Relaxed point defects in ZnBe31C16 (I-43m)

Each is one defect in a periodic cell, named by the atoms that it adds and removes. Nearby atoms may have rearranged, and its site needn't be the most stable one. Unless it was free, the lattice is the bulk crystal's, which may come from another functional.

One interstitial H atom (Be62C32HZn2, charge +1), loosely relaxed in r2SCAN:
97
Lattice="0 0 -8.7132 0 8.7132 0 8.7132 0 0" pbc="T T T"
Be 4.388 0.005 -8.709
Be 4.364 2.177 -8.708
Be 2.176 4.369 -8.71
Be 4.359 4.357 -8.712
Be 6.526 6.528 -8.69
Be 8.703 6.469 -8.707
H 2.174 1.064 -7.646
C 5.444 1.08 -7.633
C 3.258 3.272 -7.626
C 7.64 3.265 -7.63
C 1.077 5.444 -7.633
C 5.439 5.438 -7.625
C 3.253 7.629 -7.638
C 7.567 7.563 -7.558
C 1.103 1.191 -7.525
Be 6.559 2.156 -6.558
Be 4.357 4.358 -6.597
Be 2.151 6.533 -6.561
Be 4.363 0.006 -6.536
Be 0.018 2.229 -6.484
Be 4.384 2.166 -6.548
Be 6.54 4.333 -6.544
Be 2.163 4.401 -6.544
Be 8.708 4.368 -6.532
Be 4.336 6.538 -6.548
Be 6.512 6.515 -6.507
Be 8.683 6.518 -6.526
Be 6.523 8.691 -6.528
Be 2.208 2.286 -6.428
Be 2.198 8.639 -6.443
Be 8.695 8.684 -6.441
C 5.507 3.194 -5.519
C 3.197 5.511 -5.518
C 3.258 1.088 -5.442
C 7.64 1.083 -5.448
C 1.087 3.29 -5.423
C 7.625 5.439 -5.437
C 1.082 7.627 -5.44
C 5.434 7.63 -5.443
Be 4.358 0.002 -4.357
Be 6.535 0.001 -4.355
Be 4.357 2.117 -4.356
Be 6.54 2.17 -4.381
Be 0.004 4.362 -4.352
Be 2.119 4.362 -4.351
Zn 4.36 4.359 -4.354
Be 6.606 4.358 -4.355
Be 0.001 6.535 -4.351
Be 2.171 6.538 -4.38
Be 4.358 6.607 -4.36
Be 2.176 0.004 -4.345
Be 8.708 0.001 -4.347
Be 2.163 2.169 -4.313
Be 8.708 2.181 -4.345
Be 6.542 6.544 -4.33
C 1.077 1.08 -3.27
C 5.438 1.088 -3.276
C 7.625 3.276 -3.275
C 1.092 5.44 -3.273
C 3.275 7.627 -3.282
C 7.636 7.635 -3.267
C 3.197 3.195 -3.202
C 5.515 5.516 -3.197
Be 6.526 0.023 -2.187
Be 8.703 0.007 -2.244
Be 2.151 2.153 -2.181
Be 4.336 2.166 -2.176
Be 6.512 2.206 -2.199
Be 8.683 2.188 -2.194
Be 2.171 4.334 -2.175
Be 0.001 4.363 -2.179
Be 6.543 4.383 -2.17
Be 0.031 6.526 -2.188
Be 2.214 6.504 -2.209
Be 4.387 6.541 -2.172
Be 6.563 6.561 -2.153
Be 2.179 8.692 -2.238
Be 4.364 8.711 -2.185
Be 4.358 4.354 -2.106
C 7.566 1.155 -1.151
C 1.172 7.552 -1.162
C 3.253 1.075 -1.084
C 1.082 3.274 -1.087
C 5.434 3.271 -1.083
C 3.276 5.432 -1.087
C 7.636 5.447 -1.078
C 5.446 7.636 -1.077
Be 2.324 8.545 -0.169
Be 2.198 2.27 -0.073
Be 6.492 0.001 0
Be 6.524 2.186 -0.022
Be 8.698 2.272 -0.028
Be 6.535 4.359 0.001
Be 8.708 4.366 0.001
Be 2.179 6.476 -0.022
Be 4.364 6.529 -0.003
Zn 0.036 8.711 -0.003

One interstitial H atom (Be62C32HZn2, charge -1), loosely relaxed in r2SCAN:
97
Lattice="0 0 -8.7132 0 8.7132 0 8.7132 0 0" pbc="T T T"
Zn 0.005 0.005 -8.708
Be 2.188 2.188 -8.686
Be 0.002 2.251 -8.712
Be 6.521 6.521 -8.696
C 3.282 3.283 -7.711
C 5.445 1.079 -7.634
C 7.63 3.268 -7.648
C 1.08 5.446 -7.634
C 5.433 5.434 -7.632
C 3.268 7.63 -7.648
C 7.552 7.551 -7.565
C 1.166 1.165 -7.548
Be 6.571 2.152 -6.563
Be 4.327 4.33 -6.59
Be 6.54 4.326 -6.552
Be 4.325 6.542 -6.552
Be 2.151 6.571 -6.563
Be 0.001 0.002 -6.462
Be 2.188 0.027 -6.526
Be 0.027 2.188 -6.527
Be 4.363 2.191 -6.524
Be 2.254 2.253 -6.46
Be 2.188 4.362 -6.523
Be 8.704 4.353 -6.531
Be 6.509 6.509 -6.514
Be 8.683 6.523 -6.529
Be 4.353 8.705 -6.531
Be 6.524 8.684 -6.53
H 3.217 3.218 -5.496
C 5.562 3.194 -5.519
C 3.195 5.561 -5.519
C 3.282 1.005 -5.432
C 7.63 1.068 -5.446
C 1.003 3.282 -5.432
C 7.617 5.443 -5.442
C 1.067 7.631 -5.446
C 5.444 7.618 -5.442
Be 4.33 2.123 -4.384
Be 2.191 2.191 -4.35
Be 6.542 2.162 -4.388
Be 8.706 2.184 -4.361
Be 2.124 4.33 -4.386
Be 6.605 4.345 -4.369
Zn 4.353 4.352 -4.361
Be 8.7 4.354 -4.36
Be 2.162 6.542 -4.389
Be 8.707 6.535 -4.36
Be 4.346 6.605 -4.369
Be 2.184 8.705 -4.361
Be 4.354 8.699 -4.36
Be 6.535 8.707 -4.36
Be 8.711 8.712 -4.357
Be 6.537 6.537 -4.34
C 1.08 1.08 -3.27
C 5.433 1.081 -3.281
C 7.617 3.273 -3.27
C 1.082 5.434 -3.282
C 3.272 7.617 -3.27
C 7.629 7.629 -3.269
C 3.195 3.196 -3.151
C 5.514 5.515 -3.201
Be 6.521 0.019 -2.193
Be 8.712 -0.001 -2.243
Be 4.326 2.162 -2.173
Be 6.508 2.2 -2.206
Be 8.684 2.185 -2.191
Be 2.161 4.326 -2.173
Be 6.536 4.376 -2.178
Be 8.708 4.355 -2.18
Be 0.019 6.522 -2.193
Be 2.2 6.509 -2.205
Be 4.375 6.536 -2.177
Be 6.554 6.554 -2.16
Be 2.185 8.684 -2.191
Be 4.354 8.707 -2.18
Be 2.151 2.151 -2.143
Be 4.346 4.345 -2.109
C 7.552 1.15 -1.163
C 1.149 7.552 -1.162
C 3.268 1.068 -1.084
C 1.067 3.267 -1.084
C 5.444 3.272 -1.097
C 3.272 5.443 -1.097
C 7.629 5.444 -1.085
C 5.444 7.63 -1.085
Be 2.252 0.002 0.001
Be 4.353 2.183 -0.008
Be 6.523 2.185 -0.03
Be 2.182 4.354 -0.009
Be 4.355 4.354 -0.015
Be 6.533 4.354 -0.007
Be 8.712 4.358 -0.003
Be 2.185 6.523 -0.031
Be 4.354 6.534 -0.007
Be 8.712 6.47 -0.003
Be 4.357 8.712 -0.003
Be 6.471 8.712 -0.002

One interstitial H atom (Be124C64HZn4, atomic moments summing to 0.6 μB), loosely relaxed in r2SCAN:
193
Lattice="-8.7132 -8.7132 0 -8.7132 0 -8.7132 0 -8.7132 -8.7132" pbc="T T T"
Be -15.241 -15.24 -17.408
Be -10.901 -10.9 -17.401
C -14.148 -14.148 -16.376
C -16.272 -16.272 -16.27
C -11.99 -11.99 -16.338
C -9.872 -9.871 -16.267
Be -13.071 -13.07 -15.316
Be -15.241 -17.409 -15.24
Be -17.409 -15.241 -15.24
Be -15.225 -15.226 -15.226
Be -10.914 -10.915 -15.224
Be -8.738 -10.901 -15.237
Be -10.901 -8.737 -15.237
Be -8.715 -8.715 -15.18
H -14.221 -14.219 -14.218
C -11.884 -14.229 -14.227
C -9.799 -11.988 -14.15
C -14.229 -11.885 -14.227
C -11.988 -9.799 -14.15
C -7.635 -9.796 -14.156
C -9.796 -7.635 -14.156
C -14.148 -16.376 -14.148
C -16.376 -14.149 -14.148
Be -13.07 -15.315 -13.07
Be -15.315 -13.07 -13.07
Zn -13.063 -13.064 -13.067
Be -10.814 -13.073 -13.074
Be -8.714 -10.892 -13.07
Be -13.073 -10.814 -13.073
Be -10.891 -8.714 -13.07
Be -8.715 -8.715 -13.068
Be -6.536 -8.722 -13.07
Be -8.721 -6.536 -13.069
Be -10.882 -10.882 -13.044
Be -6.546 -6.546 -13.036
C -11.99 -16.339 -11.989
C -9.799 -14.15 -11.988
C -16.34 -11.989 -11.989
C -7.625 -11.99 -11.99
C -14.15 -9.799 -11.989
C -9.793 -9.793 -11.98
C -5.437 -9.803 -11.988
C -11.99 -7.625 -11.99
C -7.633 -7.633 -11.98
C -9.803 -5.437 -11.987
C -14.226 -14.226 -11.886
C -11.913 -11.913 -11.912
Be -8.713 -8.714 -10.958
Be -10.901 -17.402 -10.899
Be -10.915 -15.222 -10.916
Be -8.738 -15.239 -10.9
Be -8.714 -13.069 -10.892
Be -10.883 -13.044 -10.882
Be -17.402 -10.9 -10.899
Be -15.222 -10.916 -10.917
Be -13.045 -10.883 -10.882
Be -10.869 -10.869 -10.87
Be -8.688 -10.901 -10.9
Be -6.508 -10.917 -10.918
Be -15.239 -8.738 -10.9
Be -13.069 -8.714 -10.892
Be -10.901 -8.688 -10.9
Be -6.526 -8.739 -10.899
Be -4.356 -8.715 -10.89
Be -6.56 -6.56 -10.859
Be -10.916 -6.509 -10.918
Be -8.739 -6.525 -10.899
Be -4.38 -6.546 -10.875
Be -8.715 -4.356 -10.89
Be -6.546 -4.379 -10.875
Be -13.073 -13.073 -10.816
C -9.874 -16.266 -9.872
C -16.265 -9.874 -9.873
C -7.552 -9.874 -9.873
C -9.874 -7.553 -9.872
C -11.988 -14.151 -9.798
C -7.635 -14.157 -9.796
C -14.15 -11.988 -9.798
C -9.793 -11.98 -9.793
C -5.437 -11.987 -9.803
C -11.98 -9.794 -9.793
C -3.267 -9.794 -9.793
C -14.157 -7.635 -9.795
C -5.445 -7.634 -9.792
C -11.987 -5.437 -9.803
C -7.635 -5.445 -9.792
C -9.794 -3.267 -9.793
Be -10.901 -15.239 -8.736
Be -8.715 -15.178 -8.715
Be -10.892 -13.069 -8.715
Be -8.715 -13.068 -8.714
Be -6.535 -13.069 -8.723
Be -8.713 -10.957 -8.714
Be -15.239 -10.901 -8.737
Be -13.069 -10.892 -8.715
Be -10.901 -10.901 -8.688
Be -6.526 -10.9 -8.738
Be -4.356 -10.89 -8.715
Be -15.178 -8.715 -8.715
Be -13.068 -8.714 -8.714
Be -10.957 -8.713 -8.714
Zn -8.714 -8.715 -8.718
Be -6.465 -8.714 -8.714
Be -4.356 -8.713 -8.712
Be -2.243 -8.714 -8.714
Be -13.068 -6.536 -8.722
Be -10.9 -6.526 -8.738
Be -8.714 -6.466 -8.714
Be -6.526 -6.526 -8.685
Be -4.357 -6.535 -8.712
Be -10.89 -4.356 -8.715
Be -8.713 -4.356 -8.712
Be -6.535 -4.357 -8.712
Be -4.357 -4.357 -8.71
Be -8.713 -2.243 -8.714
C -9.795 -14.156 -7.635
C -11.99 -11.99 -7.625
C -7.633 -11.981 -7.633
C -9.871 -9.871 -7.554
C -14.157 -9.795 -7.635
C -5.445 -9.792 -7.635
C -11.981 -7.633 -7.633
C -7.557 -7.558 -7.556
C -3.269 -7.633 -7.633
C -9.792 -5.444 -7.635
C -5.437 -5.437 -7.624
C -7.633 -3.269 -7.633
Be -6.561 -10.857 -6.562
Be -10.856 -6.561 -6.562
Be -2.153 -6.56 -6.561
Be -4.357 -4.357 -6.601
Be -6.56 -2.154 -6.561
Be -8.721 -13.069 -6.536
Be -6.546 -13.037 -6.545
Be -10.915 -10.915 -6.512
Be -8.738 -10.9 -6.525
Be -4.38 -10.876 -6.545
Be -13.069 -8.721 -6.536
Be -10.9 -8.738 -6.525
Be -8.713 -8.714 -6.467
Be -6.526 -8.686 -6.525
Be -4.357 -8.711 -6.535
Be -13.037 -6.545 -6.545
Be -8.686 -6.526 -6.525
Be -6.512 -6.512 -6.513
Be -4.332 -6.544 -6.543
Be -10.877 -4.38 -6.544
Be -8.712 -4.357 -6.535
Be -2.172 -4.381 -6.544
Be -6.544 -4.332 -6.543
Be -4.381 -2.171 -6.544
C -3.196 -5.518 -5.516
C -5.518 -3.196 -5.515
C -9.804 -11.987 -5.437
C -11.987 -9.803 -5.437
C -7.635 -9.792 -5.444
C -9.792 -7.635 -5.444
C -5.437 -7.624 -5.437
C -7.624 -5.437 -5.437
Be -8.714 -10.89 -4.357
Be -6.546 -10.877 -4.379
Be -10.89 -8.715 -4.357
Be -8.713 -8.713 -4.356
Be -6.535 -8.711 -4.357
Be -4.357 -8.71 -4.356
Be -4.357 -6.6 -4.358
Be -10.877 -6.545 -4.379
Be -8.711 -6.535 -4.357
Be -2.171 -6.544 -4.38
Be -8.71 -4.357 -4.356
Be -6.6 -4.357 -4.358
Zn -4.358 -4.359 -4.362
Be -2.111 -4.358 -4.357
Be -0.007 -4.354 -4.353
Be -6.545 -2.171 -4.38
Be -4.357 -2.112 -4.357
Be -4.354 -0.007 -4.353
Be -6.544 -6.544 -4.331
Be -2.17 -2.17 -4.331
C -9.793 -9.793 -3.267
C -7.633 -7.633 -3.268
C -5.515 -5.514 -3.198
C -3.202 -3.202 -3.2
Be -8.713 -8.714 -2.245
Be -6.559 -6.559 -2.156
Be -4.381 -6.545 -2.17
Be -6.545 -4.38 -2.17
Be -2.17 -4.332 -2.169
Be -4.333 -2.17 -2.169
Be -2.156 -2.156 -2.157
Be -4.357 -4.357 -2.113
Be -4.354 -4.354 -0.007
Zn -0.001 -0.002 -0.005
